Relaxed structures from a DFT study of AlMe3 adsorbed on bare Ti(0001)

They can include metastable forms and reference structures, such as a clean host or a free molecule. Learned potentials proposed many of the starting structures, and made any amorphous part.

A slab (AlC3H9Ti64, net moment 6.7 μB), relaxed in r2SCAN+rVV10 with the first 32 atoms held:
77
Lattice="11.7103 0 0 -5.8552 10.1414 0 0 0 28" pbc="T T F"
Ti 0 1.69 5
Ti 2.928 1.69 5
Ti 5.855 1.69 5
Ti 8.783 1.69 5
Ti -1.464 4.226 5
Ti 1.464 4.226 5
Ti 4.391 4.226 5
Ti 7.319 4.226 5
Ti -2.928 6.761 5
Ti 0 6.761 5
Ti 2.928 6.761 5
Ti 5.855 6.761 5
Ti -4.391 9.296 5
Ti -1.464 9.296 5
Ti 1.464 9.296 5
Ti 4.391 9.296 5
Ti 1.464 0.845 7.313
Ti 4.391 0.845 7.313
Ti 7.319 0.845 7.313
Ti 10.246 0.845 7.313
Ti 0 3.381 7.313
Ti 2.928 3.381 7.313
Ti 5.855 3.381 7.313
Ti 8.783 3.381 7.313
Ti -1.464 5.916 7.313
Ti 1.464 5.916 7.313
Ti 4.391 5.916 7.313
Ti 7.319 5.916 7.313
Ti -2.928 8.451 7.313
Ti 0 8.451 7.313
Ti 2.928 8.451 7.313
Ti 5.855 8.451 7.313
Ti -0.071 1.708 9.698
Ti 2.933 1.689 9.704
Ti 5.933 1.708 9.701
Ti 8.788 1.692 9.742
Ti 2.935 6.759 9.73
Ti -4.376 9.257 9.715
Ti -1.469 9.252 9.716
Ti 1.528 4.128 9.833
Ti 4.33 4.133 9.832
Ti -1.429 4.268 9.765
Ti 7.292 4.269 9.765
Ti 0.027 6.744 9.772
Ti 5.837 6.738 9.772
Ti -2.929 6.792 9.819
Ti 1.458 9.294 9.765
Ti 4.402 9.297 9.763
Ti 1.4 0.881 11.836
Ti 4.456 0.878 11.836
Ti 7.351 0.839 11.941
Ti 10.22 0.838 11.942
Ti 8.784 3.418 11.913
Ti 1.493 5.885 11.939
Ti 4.369 5.885 11.944
Ti 2.929 8.428 11.944
Ti -0.033 3.396 11.999
Ti 5.888 3.398 11.997
Ti -1.461 5.973 11.986
Ti 7.316 5.971 11.991
Ti -0.021 8.488 11.975
Ti 5.88 8.485 11.967
Ti -2.927 8.64 12.032
Ti 2.928 3.253 12.229
H 0.337 1.858 13.293
H 5.52 1.856 13.292
H 1.404 3.499 13.562
H 4.452 3.496 13.561
C 1.371 2.33 13.693
C 4.488 2.327 13.693
Al 2.929 0.87 14.059
H 1.131 2.285 14.762
H 4.729 2.284 14.762
C 2.918 0.52 15.991
H -3.819 10.082 16.278
H -2.061 10.081 16.292
H 2.914 1.439 16.586

A slab (AlC3H9Ti64, net moment 6.9 μB), relaxed in r2SCAN+rVV10 with the first 32 atoms held:
77
Lattice="11.7103 0 0 -5.8552 10.1414 0 0 0 28" pbc="T T F"
Ti 0 1.69 5
Ti 2.928 1.69 5
Ti 5.855 1.69 5
Ti 8.783 1.69 5
Ti -1.464 4.226 5
Ti 1.464 4.226 5
Ti 4.391 4.226 5
Ti 7.319 4.226 5
Ti -2.928 6.761 5
Ti 0 6.761 5
Ti 2.928 6.761 5
Ti 5.855 6.761 5
Ti -4.391 9.296 5
Ti -1.464 9.296 5
Ti 1.464 9.296 5
Ti 4.391 9.296 5
Ti 1.464 0.845 7.313
Ti 4.391 0.845 7.313
Ti 7.319 0.845 7.313
Ti 10.246 0.845 7.313
Ti 0 3.381 7.313
Ti 2.928 3.381 7.313
Ti 5.855 3.381 7.313
Ti 8.783 3.381 7.313
Ti -1.464 5.916 7.313
Ti 1.464 5.916 7.313
Ti 4.391 5.916 7.313
Ti 7.319 5.916 7.313
Ti -2.928 8.451 7.313
Ti 0 8.451 7.313
Ti 2.928 8.451 7.313
Ti 5.855 8.451 7.313
Ti 0.03 1.641 9.717
Ti 2.893 1.734 9.711
Ti -1.486 4.136 9.672
Ti 7.348 4.213 9.744
Ti -2.949 6.789 9.745
Ti 0.081 6.828 9.725
Ti -1.495 9.256 9.727
Ti 5.875 1.701 9.763
Ti 8.802 1.693 9.8
Ti 4.422 4.21 9.755
Ti 1.414 4.321 9.817
Ti 2.891 6.726 9.785
Ti 5.806 6.753 9.767
Ti -4.308 9.246 9.838
Ti 4.45 9.281 9.757
Ti 1.453 9.361 9.781
Ti -1.331 5.803 11.814
Ti 1.491 0.849 11.936
Ti 4.357 0.857 11.884
Ti -0.032 3.314 11.908
Ti 2.921 3.419 11.929
Ti 7.323 5.901 11.946
Ti 2.938 8.485 11.915
Ti 10.264 0.838 11.953
Ti 7.335 0.932 11.997
Ti 5.864 3.429 11.971
Ti 8.777 3.471 12.025
Ti 4.323 5.901 11.954
Ti -0.037 8.526 12.027
Ti 5.896 8.454 12.011
Ti 1.342 5.992 12.133
Ti -2.766 8.364 12.162
H -0.05 4.884 12.957
H -1.47 9.526 13.033
C -1.058 7.175 13.284
H 6.374 7.001 13.445
H -4.319 8.588 13.562
C -4.295 7.439 13.748
Al -2.622 6.068 14.083
H -0.646 7.571 14.229
H 7.284 7.432 14.838
C -2.558 5.749 16.014
H -1.742 5.064 16.26
H 8.23 5.297 16.389
H -2.387 6.671 16.577

A slab (AlC3H9Ti64, net moment 10 μB), relaxed in rev-vdW-DF2 with the first 32 atoms held:
77
Lattice="11.6682 0 0 -5.8341 10.1049 0 0 0 27.8992" pbc="T T F"
Ti 0 1.684 4.982
Ti 2.917 1.684 4.982
Ti 5.834 1.684 4.982
Ti 8.751 1.684 4.982
Ti -1.459 4.211 4.982
Ti 1.459 4.211 4.982
Ti 4.375 4.211 4.982
Ti 7.293 4.211 4.982
Ti -2.917 6.737 4.982
Ti 0 6.737 4.982
Ti 2.917 6.737 4.982
Ti 5.834 6.737 4.982
Ti -4.375 9.262 4.982
Ti -1.459 9.262 4.982
Ti 1.459 9.262 4.982
Ti 4.375 9.262 4.982
Ti 1.459 0.842 7.287
Ti 4.375 0.842 7.287
Ti 7.293 0.842 7.287
Ti 10.209 0.842 7.287
Ti 0 3.369 7.287
Ti 2.918 3.369 7.287
Ti 5.834 3.369 7.287
Ti 8.751 3.369 7.287
Ti -1.459 5.895 7.287
Ti 1.459 5.895 7.287
Ti 4.375 5.895 7.287
Ti 7.293 5.895 7.287
Ti -2.917 8.421 7.287
Ti 0 8.421 7.287
Ti 2.918 8.421 7.287
Ti 5.834 8.421 7.287
Ti -0.096 1.736 9.637
Ti 5.918 1.734 9.637
Ti 8.746 1.687 9.637
Ti -1.432 4.284 9.638
Ti 7.261 4.284 9.637
Ti 2.909 6.742 9.649
Ti -4.391 9.219 9.623
Ti -1.459 9.216 9.624
Ti 2.913 1.678 9.689
Ti 1.522 4.121 9.742
Ti 4.305 4.125 9.739
Ti -0.002 6.726 9.68
Ti 5.816 6.723 9.677
Ti -2.929 6.771 9.722
Ti 1.417 9.27 9.694
Ti 4.393 9.276 9.696
Ti 1.335 0.839 11.77
Ti 4.516 0.833 11.772
Ti 7.359 0.831 11.837
Ti 10.153 0.837 11.842
Ti 8.757 3.414 11.76
Ti 1.481 5.864 11.818
Ti 4.348 5.863 11.818
Ti 2.916 8.398 11.829
Ti -0.052 3.433 11.873
Ti 5.896 3.427 11.868
Ti -1.462 5.928 11.869
Ti 7.288 5.928 11.868
Ti -0.02 8.418 11.872
Ti 5.856 8.422 11.858
Ti -2.915 8.635 11.892
Ti 2.927 3.247 12.124
H 0.299 1.923 13.286
H 5.55 1.918 13.282
H 1.392 3.493 13.479
H 4.459 3.491 13.475
C 1.365 2.319 13.612
C 4.483 2.316 13.608
Al 2.924 0.8 13.955
H 1.21 2.28 14.706
H 4.639 2.278 14.702
C 2.933 0.459 15.898
H -3.775 9.961 16.19
H -2.002 9.995 16.184
H 2.917 1.383 16.499

A slab (AlC3H9Ti64, net moment 3.2 μB), relaxed in vdW-DF2 with the first 32 atoms held:
77
Lattice="11.8977 0 0 -5.9488 10.3037 0 0 0 28.448" pbc="T T F"
Ti 0 1.717 5.08
Ti 2.975 1.717 5.08
Ti 5.949 1.717 5.08
Ti 8.924 1.717 5.08
Ti -1.487 4.294 5.08
Ti 1.487 4.294 5.08
Ti 4.461 4.294 5.08
Ti 7.436 4.294 5.08
Ti -2.975 6.869 5.08
Ti 0 6.869 5.08
Ti 2.975 6.869 5.08
Ti 5.949 6.869 5.08
Ti -4.461 9.445 5.08
Ti -1.487 9.445 5.08
Ti 1.487 9.445 5.08
Ti 4.461 9.445 5.08
Ti 1.487 0.859 7.43
Ti 4.461 0.859 7.43
Ti 7.436 0.859 7.43
Ti 10.41 0.859 7.43
Ti 0 3.435 7.43
Ti 2.975 3.435 7.43
Ti 5.949 3.435 7.43
Ti 8.924 3.435 7.43
Ti -1.487 6.011 7.43
Ti 1.487 6.011 7.43
Ti 4.461 6.011 7.43
Ti 7.436 6.011 7.43
Ti -2.975 8.586 7.43
Ti 0 8.586 7.43
Ti 2.975 8.586 7.43
Ti 5.949 8.586 7.43
Ti 8.918 1.74 9.82
Ti -1.48 4.359 9.81
Ti 7.418 4.358 9.812
Ti 2.967 6.883 9.838
Ti -4.488 9.415 9.812
Ti -1.477 9.413 9.814
Ti 2.97 1.705 9.936
Ti -0.076 1.769 9.853
Ti 6.011 1.768 9.856
Ti 1.549 4.215 9.929
Ti 4.392 4.216 9.929
Ti -2.985 6.916 9.912
Ti -0.004 6.852 9.866
Ti 5.936 6.852 9.863
Ti 1.461 9.439 9.874
Ti 4.464 9.445 9.875
Ti 1.357 0.816 12.04
Ti 4.6 0.811 12.043
Ti 7.517 0.828 12.05
Ti 8.926 3.487 11.993
Ti 1.513 5.986 12.05
Ti 4.431 5.986 12.049
Ti 10.336 0.833 12.055
Ti -0.078 3.531 12.082
Ti 6.033 3.526 12.083
Ti -1.491 6.029 12.091
Ti 7.431 6.029 12.091
Ti -0.015 8.578 12.086
Ti 2.973 8.563 12.075
Ti 5.962 8.583 12.076
Ti -2.975 8.808 12.115
Ti 2.981 3.354 12.33
H 0.34 2.001 13.754
H 5.613 1.993 13.759
H 1.464 3.418 13.879
H 4.494 3.414 13.879
C 1.386 2.298 14.043
C 4.566 2.294 14.044
Al 2.974 0.746 14.26
H 1.317 2.265 15.137
H 4.63 2.262 15.139
C 2.969 0.242 16.183
H -2.106 9.933 16.425
H -3.868 9.952 16.424
H 2.977 1.108 16.853

A slab (AlC3H9Ti64, net moment 9.7 μB), relaxed in rev-vdW-DF2 with the first 32 atoms held:
77
Lattice="11.6682 0 0 -5.8341 10.1049 0 0 0 27.8992" pbc="T T F"
Ti 0 1.684 4.982
Ti 2.917 1.684 4.982
Ti 5.834 1.684 4.982
Ti 8.751 1.684 4.982
Ti -1.459 4.211 4.982
Ti 1.459 4.211 4.982
Ti 4.375 4.211 4.982
Ti 7.293 4.211 4.982
Ti -2.917 6.737 4.982
Ti 0 6.737 4.982
Ti 2.917 6.737 4.982
Ti 5.834 6.737 4.982
Ti -4.375 9.262 4.982
Ti -1.459 9.262 4.982
Ti 1.459 9.262 4.982
Ti 4.375 9.262 4.982
Ti 1.459 0.842 7.287
Ti 4.375 0.842 7.287
Ti 7.293 0.842 7.287
Ti 10.209 0.842 7.287
Ti 0 3.369 7.287
Ti 2.918 3.369 7.287
Ti 5.834 3.369 7.287
Ti 8.751 3.369 7.287
Ti -1.459 5.895 7.287
Ti 1.459 5.895 7.287
Ti 4.375 5.895 7.287
Ti 7.293 5.895 7.287
Ti -2.917 8.421 7.287
Ti 0 8.421 7.287
Ti 2.918 8.421 7.287
Ti 5.834 8.421 7.287
Ti 0.001 1.583 9.608
Ti 2.824 1.756 9.645
Ti -1.508 4.122 9.6
Ti 7.313 4.174 9.646
Ti 5.783 6.74 9.644
Ti 0.095 6.824 9.649
Ti 4.388 9.275 9.626
Ti 5.858 1.714 9.656
Ti 8.777 1.69 9.701
Ti 4.429 4.194 9.682
Ti 1.411 4.352 9.723
Ti 2.882 6.708 9.685
Ti -2.976 6.797 9.697
Ti -1.498 9.203 9.677
Ti 1.424 9.342 9.706
Ti -4.274 9.254 9.783
Ti 4.346 0.869 11.744
Ti 0.016 3.294 11.746
Ti -1.314 5.783 11.722
Ti 10.248 0.821 11.834
Ti 2.926 3.437 11.816
Ti 4.329 5.907 11.831
Ti 7.256 5.859 11.833
Ti 2.951 8.449 11.793
Ti 5.841 8.42 11.839
Ti 1.477 0.892 11.871
Ti 7.301 0.948 11.877
Ti 5.853 3.39 11.89
Ti 8.732 3.456 11.921
Ti 1.395 6.002 12.001
Ti -0.027 8.51 11.98
Ti -2.777 8.341 12.163
H -0.007 4.869 12.837
H -1.466 9.542 12.946
C -1.116 7.182 13.196
H 6.286 6.958 13.28
H -4.368 8.574 13.468
C 7.342 7.409 13.624
Al -2.658 6.032 13.993
H -0.583 7.569 14.098
H 7.146 7.381 14.712
C -2.605 5.692 15.929
H -1.77 5.016 16.171
H 8.138 5.214 16.285
H -2.458 6.62 16.505

A slab (AlC3H9Ti64, net moment 3.1 μB), relaxed in vdW-DF2 with the first 32 atoms held:
77
Lattice="11.8977 0 0 -5.9488 10.3037 0 0 0 28.448" pbc="T T F"
Ti 0 1.717 5.08
Ti 2.975 1.717 5.08
Ti 5.949 1.717 5.08
Ti 8.924 1.717 5.08
Ti -1.487 4.294 5.08
Ti 1.487 4.294 5.08
Ti 4.461 4.294 5.08
Ti 7.436 4.294 5.08
Ti -2.975 6.869 5.08
Ti 0 6.869 5.08
Ti 2.975 6.869 5.08
Ti 5.949 6.869 5.08
Ti -4.461 9.445 5.08
Ti -1.487 9.445 5.08
Ti 1.487 9.445 5.08
Ti 4.461 9.445 5.08
Ti 1.487 0.859 7.43
Ti 4.461 0.859 7.43
Ti 7.436 0.859 7.43
Ti 10.41 0.859 7.43
Ti 0 3.435 7.43
Ti 2.975 3.435 7.43
Ti 5.949 3.435 7.43
Ti 8.924 3.435 7.43
Ti -1.487 6.011 7.43
Ti 1.487 6.011 7.43
Ti 4.461 6.011 7.43
Ti 7.436 6.011 7.43
Ti -2.975 8.586 7.43
Ti 0 8.586 7.43
Ti 2.975 8.586 7.43
Ti 5.949 8.586 7.43
Ti -0.01 1.642 9.792
Ti 2.904 1.765 9.831
Ti 5.962 1.75 9.832
Ti -1.528 4.229 9.812
Ti 7.448 4.268 9.832
Ti 2.95 6.852 9.842
Ti 4.469 9.464 9.808
Ti 8.944 1.734 9.883
Ti 4.512 4.274 9.863
Ti 1.459 4.392 9.898
Ti -2.998 6.921 9.918
Ti 0.082 6.931 9.862
Ti 5.918 6.896 9.874
Ti -1.522 9.402 9.861
Ti 1.441 9.501 9.913
Ti -4.391 9.417 9.977
Ti 4.454 0.883 11.988
Ti 0.023 3.363 11.992
Ti 3.008 3.467 12.047
Ti -1.342 5.898 12.034
Ti 4.398 6.001 12.05
Ti 3.006 8.596 12.018
Ti 10.432 0.846 12.055
Ti 1.484 0.924 12.077
Ti 7.435 0.96 12.09
Ti 5.974 3.446 12.104
Ti 8.892 3.527 12.149
Ti 7.407 5.952 12.08
Ti 5.885 8.626 12.089
Ti 1.493 6.064 12.174
Ti -0.067 8.626 12.237
Ti -2.845 8.56 12.344
H 0.069 4.968 13.076
H -1.518 9.747 13.19
C -1.238 7.337 13.504
H 6.426 7.137 13.708
H -4.426 8.61 13.907
C 7.432 7.498 14.08
Al -2.758 6.154 14.308
H -0.745 7.735 14.409
H 7.272 7.455 15.165
C -2.626 5.688 16.229
H -1.777 5.019 16.402
H 8.373 5.176 16.584
H -2.478 6.574 16.855
